Relaxed structures from a DFT study of iPrOH adsorbed on bare amorphous InGaZnO4

They can include metastable forms and reference structures, such as a clean host or a free molecule. Learned potentials proposed many of the starting structures, and made any amorphous part.

A slab (C3Ga12H14In12O52Zn12), relaxed in r2SCAN+rVV10 with the first 49 atoms held:
105
Lattice="10.829 0 0 0.3179 10.7511 0 0 0 32" pbc="T T F"
H 6.159 1.301 5.038
H 9.985 6.903 5
O 6.706 1.677 5.732
H 1.831 8.44 5.737
O 10.09 6.826 5.95
H 6.772 5.285 6.134
O 8.868 9.608 6.05
O 2.513 8.651 6.381
H 3.297 10.146 6.561
Zn 3.717 7.121 6.902
Zn 6.086 3.032 7.03
O 6.423 4.947 6.963
O 2.601 5.678 7.016
In 7.698 0.346 7.124
Zn 0.766 6.134 7.088
Ga 9.493 8.29 7.071
O 3.888 10.652 7.162
O 5.386 7.717 7.442
O 4.489 2.702 8.114
O 0.259 7.92 8.051
O 1.716 3.176 8.243
Zn 1.709 9.127 8.236
Ga 4.83 9.322 8.173
O 7.258 2.042 8.269
In 2.622 1.39 8.402
H 9.552 5.044 8.396
O 10.501 5.272 8.447
O 8.415 7.617 8.45
O 6.345 10.305 8.376
In 3.377 4.463 8.578
In 6.727 6.307 8.645
O 9.246 10.389 8.787
O 0.994 0.127 8.881
O 3.435 8.629 9.243
In 5.629 1.426 9.6
O 8.09 4.944 9.619
O 4.987 5.459 9.582
Ga 10.218 0.599 9.681
O 9.913 2.411 9.734
Zn 8.079 2.971 9.749
In 10.23 7.105 9.838
In 7.68 9.351 9.783
In 0.573 3.853 9.89
O 3.678 0.929 10.12
O 2.184 5.177 10.183
Zn 4.381 7.154 10.381
O 6.287 7.765 10.385
O 6.467 2.804 10.964
Zn 2.419 8.977 10.968
O 6.554 0.066 10.996
O 0.609 8.428 10.963
O 10.431 5.526 11.191
O 8.829 8.298 11.191
Zn 5.684 4.549 11.287
O 1.503 2.462 11.43
Ga 8.698 4.991 11.421
O 9.986 0.298 11.52
Ga 2.934 1.267 11.8
O 3.238 7.314 11.922
Ga 7.11 7.491 12.107
Ga 10.219 9.266 12.069
In 2.369 5.391 12.228
O 7.144 5.643 12.153
O 9.034 3.421 12.322
O 2.888 10.255 12.292
In 10.653 2.014 12.647
O 4.259 4.566 12.607
In 6.436 1.193 12.664
O 4.372 1.685 12.892
O 5.795 8.353 13.274
Zn 3.896 8.483 13.362
O 8.339 7.763 13.548
O 1.224 4.71 13.822
O 10.708 9.582 13.832
O 6.552 2.907 13.943
Ga 4.71 3.283 13.851
O 1.377 1.493 14.031
Zn 1.887 10.401 14
Ga 8.294 3.39 14.05
O 7.535 10.646 14.156
O 9.396 1.946 14.402
Ga 7.091 8.92 14.467
Zn 9.086 0.104 14.735
O 2.538 8.744 14.697
Zn 0.818 8.099 14.844
O 8.863 4.955 14.88
Ga 8.65 6.82 15.096
In 1.97 3.075 15.218
Ga 10.772 5.035 15.181
O 3.919 3.325 15.442
O 10.485 6.842 15.503
O 7.631 8.055 16.024
O 0.51 3.839 16.37
H 8.753 9.162 16.481
O 9.468 9.881 16.494
H 7.642 1.349 16.911
H 10.199 1.569 16.904
H 0.344 0.287 17.675
C 7.721 0.649 17.748
C 10.241 0.854 17.732
H 7.207 10.696 17.689
C 9.368 10.676 17.716
H 9.429 9.96 18.542
H 7.623 1.218 18.674
H 10.254 1.436 18.654

A slab (C3Ga12H14In12O52Zn12), relaxed in r2SCAN+rVV10 with the first 49 atoms held:
105
Lattice="10.829 0 0 0.3179 10.7511 0 0 0 32" pbc="T T F"
H 6.159 1.301 5.038
H 9.985 6.903 5
O 6.706 1.677 5.732
H 1.831 8.44 5.737
O 10.09 6.826 5.95
H 6.772 5.285 6.134
O 8.868 9.608 6.05
O 2.513 8.651 6.381
H 3.297 10.146 6.561
Zn 3.717 7.121 6.902
Zn 6.086 3.032 7.03
O 6.423 4.947 6.963
O 2.601 5.678 7.016
In 7.698 0.346 7.124
Zn 0.766 6.134 7.088
Ga 9.493 8.29 7.071
O 3.888 10.652 7.162
O 5.386 7.717 7.442
O 4.489 2.702 8.114
O 0.259 7.92 8.051
O 1.716 3.176 8.243
Zn 1.709 9.127 8.236
Ga 4.83 9.322 8.173
O 7.258 2.042 8.269
In 2.622 1.39 8.402
H 9.552 5.044 8.396
O 10.501 5.272 8.447
O 8.415 7.617 8.45
O 6.345 10.305 8.376
In 3.377 4.463 8.578
In 6.727 6.307 8.645
O 9.246 10.389 8.787
O 0.994 0.127 8.881
O 3.435 8.629 9.243
In 5.629 1.426 9.6
O 8.09 4.944 9.619
O 4.987 5.459 9.582
Ga 10.218 0.599 9.681
O 9.913 2.411 9.734
Zn 8.079 2.971 9.749
In 10.23 7.105 9.838
In 7.68 9.351 9.783
In 0.573 3.853 9.89
O 3.678 0.929 10.12
O 2.184 5.177 10.183
Zn 4.381 7.154 10.381
O 6.287 7.765 10.385
O 6.467 2.804 10.964
Zn 2.419 8.977 10.968
O 6.554 0.065 10.998
O 0.609 8.431 10.956
O 10.43 5.527 11.192
O 8.828 8.298 11.193
Zn 5.685 4.548 11.287
O 1.503 2.462 11.428
Ga 8.697 4.99 11.422
O 9.983 0.302 11.518
Ga 2.934 1.267 11.8
O 3.236 7.314 11.923
Ga 7.108 7.491 12.11
Ga 10.219 9.269 12.062
In 2.369 5.39 12.228
O 7.144 5.644 12.153
O 9.034 3.421 12.323
O 2.889 10.254 12.292
In 10.653 2.016 12.645
O 4.259 4.566 12.606
In 6.434 1.189 12.666
O 4.371 1.684 12.893
O 5.791 8.351 13.28
Zn 3.889 8.479 13.369
O 8.335 7.762 13.553
Ga 4.71 3.283 13.85
O 1.222 4.709 13.822
O 10.711 9.587 13.82
O 6.552 2.906 13.939
O 1.379 1.494 14.025
Zn 1.886 10.401 13.997
Ga 8.294 3.387 14.052
O 7.533 10.641 14.163
O 9.398 1.946 14.403
Ga 7.086 8.915 14.475
Zn 9.082 0.106 14.727
O 2.528 8.744 14.702
Zn 0.798 8.113 14.849
O 8.864 4.952 14.88
Ga 8.648 6.815 15.098
In 1.971 3.074 15.216
Ga 10.773 5.033 15.182
O 3.919 3.329 15.441
O 10.482 6.838 15.511
O 7.626 8.045 16.03
O 0.511 3.836 16.371
O 9.507 9.819 16.438
H 8.767 9.126 16.485
H 10.436 1.376 16.823
H 0.71 0.012 17.17
C 10.673 0.577 17.532
C 9.821 10.394 17.739
H 8.626 0.211 18.07
H 10.975 8.691 18.368
H 0.12 1.053 18.473
C 10.106 9.262 18.701
H 9.252 8.586 18.772
H 10.311 9.658 19.697

A slab (C3Ga12H14In12O52Zn12), relaxed in r2SCAN+rVV10 with the first 49 atoms held:
105
Lattice="10.829 0 0 0.3179 10.7511 0 0 0 32" pbc="T T F"
H 6.159 1.301 5.038
H 9.985 6.903 5
O 6.706 1.677 5.732
H 1.831 8.44 5.737
O 10.09 6.826 5.95
H 6.772 5.285 6.134
O 8.868 9.608 6.05
O 2.513 8.651 6.381
H 3.297 10.146 6.561
Zn 3.717 7.121 6.902
Zn 6.086 3.032 7.03
O 6.423 4.947 6.963
O 2.601 5.678 7.016
In 7.698 0.346 7.124
Zn 0.766 6.134 7.088
Ga 9.493 8.29 7.071
O 3.888 10.652 7.162
O 5.386 7.717 7.442
O 4.489 2.702 8.114
O 0.259 7.92 8.051
O 1.716 3.176 8.243
Zn 1.709 9.127 8.236
Ga 4.83 9.322 8.173
O 7.258 2.042 8.269
In 2.622 1.39 8.402
H 9.552 5.044 8.396
O 10.501 5.272 8.447
O 8.415 7.617 8.45
O 6.345 10.305 8.376
In 3.377 4.463 8.578
In 6.727 6.307 8.645
O 9.246 10.389 8.787
O 0.994 0.127 8.881
O 3.435 8.629 9.243
In 5.629 1.426 9.6
O 8.09 4.944 9.619
O 4.987 5.459 9.582
Ga 10.218 0.599 9.681
O 9.913 2.411 9.734
Zn 8.079 2.971 9.749
In 10.23 7.105 9.838
In 7.68 9.351 9.783
In 0.573 3.853 9.89
O 3.678 0.929 10.12
O 2.184 5.177 10.183
Zn 4.381 7.154 10.381
O 6.287 7.765 10.385
O 6.467 2.804 10.964
Zn 2.419 8.977 10.968
O 6.554 0.065 10.998
O 0.609 8.432 10.955
O 10.43 5.527 11.192
O 8.828 8.298 11.194
Zn 5.685 4.548 11.286
O 1.504 2.462 11.427
Ga 8.697 4.99 11.422
O 9.982 0.302 11.518
Ga 2.934 1.267 11.801
O 3.236 7.313 11.923
Ga 7.108 7.491 12.11
Ga 10.219 9.27 12.061
In 2.369 5.389 12.228
O 7.144 5.644 12.153
O 9.035 3.421 12.324
O 2.89 10.254 12.291
In 10.655 2.016 12.645
O 4.259 4.566 12.606
In 6.434 1.188 12.666
O 4.372 1.684 12.893
O 5.791 8.351 13.28
Zn 3.889 8.479 13.368
O 8.335 7.761 13.554
Ga 4.711 3.283 13.85
O 1.222 4.707 13.822
O 10.711 9.588 13.818
O 6.553 2.904 13.939
O 1.382 1.494 14.023
Zn 1.887 10.401 13.996
Ga 8.295 3.385 14.053
O 7.533 10.639 14.163
O 9.4 1.944 14.403
Ga 7.086 8.913 14.476
Zn 9.082 0.106 14.727
O 2.528 8.743 14.702
Zn 0.796 8.111 14.845
O 8.864 4.95 14.881
Ga 8.648 6.813 15.099
In 1.972 3.073 15.215
Ga 10.773 5.031 15.182
O 3.921 3.329 15.441
O 10.483 6.837 15.51
O 7.625 8.042 16.03
O 0.513 3.834 16.371
O 9.507 9.814 16.435
H 8.767 9.122 16.489
H 10.479 1.343 16.814
H 1.068 10.713 17.096
C 10.733 0.529 17.5
C 9.877 10.356 17.733
H 8.704 0.177 18.111
H 11.034 8.626 18.282
H 0.22 0.985 18.439
C 10.186 9.202 18.661
H 9.328 8.534 18.752
H 10.436 9.574 19.655

A slab (C3Ga12H14In12O52Zn12), relaxed in r2SCAN+rVV10 with the first 49 atoms held:
105
Lattice="10.829 0 0 0.3179 10.7511 0 0 0 32" pbc="T T F"
H 6.159 1.301 5.038
H 9.985 6.903 5
O 6.706 1.677 5.732
H 1.831 8.44 5.737
O 10.09 6.826 5.95
H 6.772 5.285 6.134
O 8.868 9.608 6.05
O 2.513 8.651 6.381
H 3.297 10.146 6.561
Zn 3.717 7.121 6.902
Zn 6.086 3.032 7.03
O 6.423 4.947 6.963
O 2.601 5.678 7.016
In 7.698 0.346 7.124
Zn 0.766 6.134 7.088
Ga 9.493 8.29 7.071
O 3.888 10.652 7.162
O 5.386 7.717 7.442
O 4.489 2.702 8.114
O 0.259 7.92 8.051
O 1.716 3.176 8.243
Zn 1.709 9.127 8.236
Ga 4.83 9.322 8.173
O 7.258 2.042 8.269
In 2.622 1.39 8.402
H 9.552 5.044 8.396
O 10.501 5.272 8.447
O 8.415 7.617 8.45
O 6.345 10.305 8.376
In 3.377 4.463 8.578
In 6.727 6.307 8.645
O 9.246 10.389 8.787
O 0.994 0.127 8.881
O 3.435 8.629 9.243
In 5.629 1.426 9.6
O 8.09 4.944 9.619
O 4.987 5.459 9.582
Ga 10.218 0.599 9.681
O 9.913 2.411 9.734
Zn 8.079 2.971 9.749
In 10.23 7.105 9.838
In 7.68 9.351 9.783
In 0.573 3.853 9.89
O 3.678 0.929 10.12
O 2.184 5.177 10.183
Zn 4.381 7.154 10.381
O 6.287 7.765 10.385
O 6.467 2.804 10.964
Zn 2.419 8.977 10.968
O 6.563 0.071 10.992
O 0.614 8.412 10.981
O 10.433 5.524 11.193
O 8.837 8.283 11.174
Zn 5.699 4.564 11.293
O 1.507 2.476 11.417
Ga 8.693 5.011 11.422
O 9.985 0.288 11.534
Ga 2.92 1.267 11.792
O 3.222 7.311 11.914
Ga 7.105 7.535 12.146
Ga 10.207 9.24 12.061
In 2.359 5.396 12.223
O 7.152 5.673 12.166
O 9.014 3.416 12.292
O 2.855 10.268 12.283
In 10.658 2.052 12.621
O 4.257 4.577 12.607
In 6.391 1.183 12.658
O 4.344 1.687 12.9
O 5.758 8.365 13.23
Zn 3.886 8.452 13.379
O 8.312 7.886 13.574
Ga 4.692 3.295 13.848
O 1.204 4.712 13.811
O 10.686 9.581 13.849
O 6.529 2.891 13.944
O 1.361 1.495 14.014
Ga 8.27 3.386 14.021
Zn 1.859 10.399 13.98
O 7.465 10.618 14.159
Zn 8.998 0.095 14.362
O 9.376 1.935 14.368
Ga 6.883 8.912 14.619
O 2.484 8.72 14.655
O 8.846 4.95 14.814
Zn 0.802 8.024 14.798
Ga 8.566 6.821 15.061
In 1.933 3.083 15.208
Ga 10.727 5.041 15.164
H 4.472 0.623 15.293
O 3.894 3.283 15.44
O 10.422 6.846 15.471
O 5.38 9.537 15.903
O 7.384 7.796 16.01
C 4.666 0.154 16.261
H 6.683 0.899 16.36
O 0.491 3.866 16.361
H 2.944 10.265 16.553
H 5.611 9.026 16.695
C 5.785 0.875 16.976
C 3.394 0.085 17.077
H 5.475 1.903 17.167
H 3.039 1.098 17.283
H 6.009 0.39 17.931
H 3.898 10.355 18.042
